Relaxed surfaces of InSb (F-43m)

Miller indices refer to the conventional cell with roughly a = 6.4 Å. A slab's termination, or an adsorbate's site, needn't be the most stable one. Unless it was free, the lattice is the bulk crystal's, which may come from another functional.

A (110) slab (7 In and 7 Sb atoms), relaxed in r2SCAN+rVV10:
14
Lattice="4.5554 0 0 0 6.4424 0 0 0 28.0063" pbc="T T F"
Sb 2.278 1.762 6.707
In 0 0.385 7.564
In 2.278 3.068 9.232
Sb 0 4.721 9.393
Sb 2.278 1.546 11.642
In 0 6.343 11.706
In 2.278 3.099 14.003
Sb 0 4.735 14.003
In 0 6.343 16.3
Sb 2.278 1.546 16.365
Sb 0 4.721 18.613
In 2.278 3.068 18.774
In 0 0.385 20.443
Sb 2.278 1.762 21.3

A (311) slab (16 In and 16 Sb atoms), relaxed in r2SCAN+rVV10 with the first 12 atoms held:
32
Lattice="7.8903 0 0 2.6301 8.723 0 0 0 28.4227" pbc="T T F"
Sb 6.575 2.776 11.541
Sb 7.89 7.137 11.541
In 5.26 0.793 12.997
In 6.575 5.155 12.997
Sb 2.63 1.586 13.483
Sb 3.945 5.948 13.483
In 2.63 3.965 14.94
In 3.945 8.326 14.94
Sb 6.575 0.397 15.425
Sb 7.89 4.758 15.425
In 6.575 2.776 16.882
In 7.89 7.137 16.882
Sb 5.012 0.838 7.267
Sb 6.299 5.24 7.275
In 7.729 0.906 7.728
In 8.512 3.645 7.669
In 5.295 3.137 8.947
In 6.805 7.457 8.923
Sb 2.673 4 9.566
Sb 4.099 8.275 9.57
In 1.351 1.977 11.018
In 2.635 6.388 11.014
Sb 5.256 7.986 17.373
Sb 3.917 3.539 17.535
In 4.246 5.948 18.983
In 2.671 1.487 19.089
Sb 9.396 6.694 19.282
Sb 7.812 2.396 19.472
In 6.021 0.414 20.379
In 7.468 5.035 20.399
Sb 3.536 0.432 21.626
Sb 5.358 6.383 21.602

A (210) slab (22 In and 22 Sb atoms), relaxed in r2SCAN+rVV10:
44
Lattice="6.4424 0 0 0 14.4056 0 0 0 30.1861" pbc="T T F"
Sb 5.575 2.999 7.255
Sb 4.79 12.37 8.096
Sb 1.255 4.747 8.279
In 6.168 0.446 8.363
In 1.803 7.82 8.394
In 3.427 3.104 9.205
In 6.147 10.269 9.438
Sb 4.691 7.811 9.657
Sb 1.934 0.804 10.025
In 3.419 12.879 10.551
In 0.028 5.747 10.67
Sb 1.714 10.766 11.37
Sb 4.854 3.661 11.577
In 3.377 8.566 12.047
In 0.156 1.497 12.145
Sb 4.935 13.704 12.815
Sb 1.649 6.505 12.87
In 0.11 11.552 13.571
In 3.247 4.367 13.754
Sb 4.91 9.363 14.267
Sb 1.694 2.142 14.416
In 3.395 0 15.093
In 0.064 7.203 15.093
Sb 1.694 12.264 15.77
Sb 4.91 5.042 15.92
In 3.247 10.039 16.433
In 0.11 2.854 16.615
Sb 1.649 7.901 17.316
Sb 4.935 0.701 17.372
In 0.156 12.909 18.041
In 3.377 5.84 18.139
Sb 4.854 10.744 18.609
Sb 1.714 3.639 18.816
In 0.028 8.659 19.516
In 3.419 1.526 19.635
Sb 1.934 13.601 20.161
Sb 4.691 6.594 20.529
In 6.147 4.136 20.748
In 3.427 11.301 20.981
In 1.803 6.586 21.792
In 6.168 13.959 21.823
Sb 1.255 9.659 21.907
Sb 4.79 2.036 22.09
Sb 5.575 11.407 22.931

A (100) slab (10 In and 10 Sb atoms), relaxed in r2SCAN+rVV10:
20
Lattice="6.4424 0 0 0 6.4424 0 0 0 30.4459" pbc="T T F"
In 0 0 8.385
Sb 1.903 1.898 8.495
Sb 4.539 4.545 8.495
In 3.221 0 10.25
In 0 3.221 10.237
Sb 4.854 1.595 11.92
Sb 1.588 4.847 11.92
In 3.221 3.221 13.538
In 0 0 13.601
Sb 1.635 1.611 15.223
Sb 4.808 4.832 15.223
In 0 3.221 16.845
In 3.221 0 16.908
Sb 4.854 1.626 18.526
Sb 1.588 4.816 18.526
In 0 0 20.208
In 3.221 3.221 20.196
Sb 1.903 1.324 21.951
Sb 4.539 5.119 21.951
In 0 3.221 22.061

A (110) slab (10 In and 10 Sb atoms), relaxed in r2SCAN+rVV10 with the first 4 atoms held:
20
Lattice="4.5554 0 0 0 6.4424 0 0 0 34.8395" pbc="T T F"
In 0 0 16.281
Sb 2.278 1.611 16.281
In 2.278 3.221 18.559
Sb 0 4.832 18.559
Sb 2.278 1.84 6.655
In 0 0.466 7.518
In 2.278 3.153 9.175
Sb 0 4.804 9.354
Sb 2.278 1.627 11.581
In 0 6.422 11.672
In 2.278 3.186 13.934
Sb 0 4.826 13.979
Sb 2.278 1.604 20.861
In 0 6.407 20.906
In 2.278 3.201 23.168
Sb 0 4.848 23.258
Sb 2.278 1.582 25.486
In 0 6.374 25.664
In 2.278 3.687 27.321
Sb 0 5.062 28.185
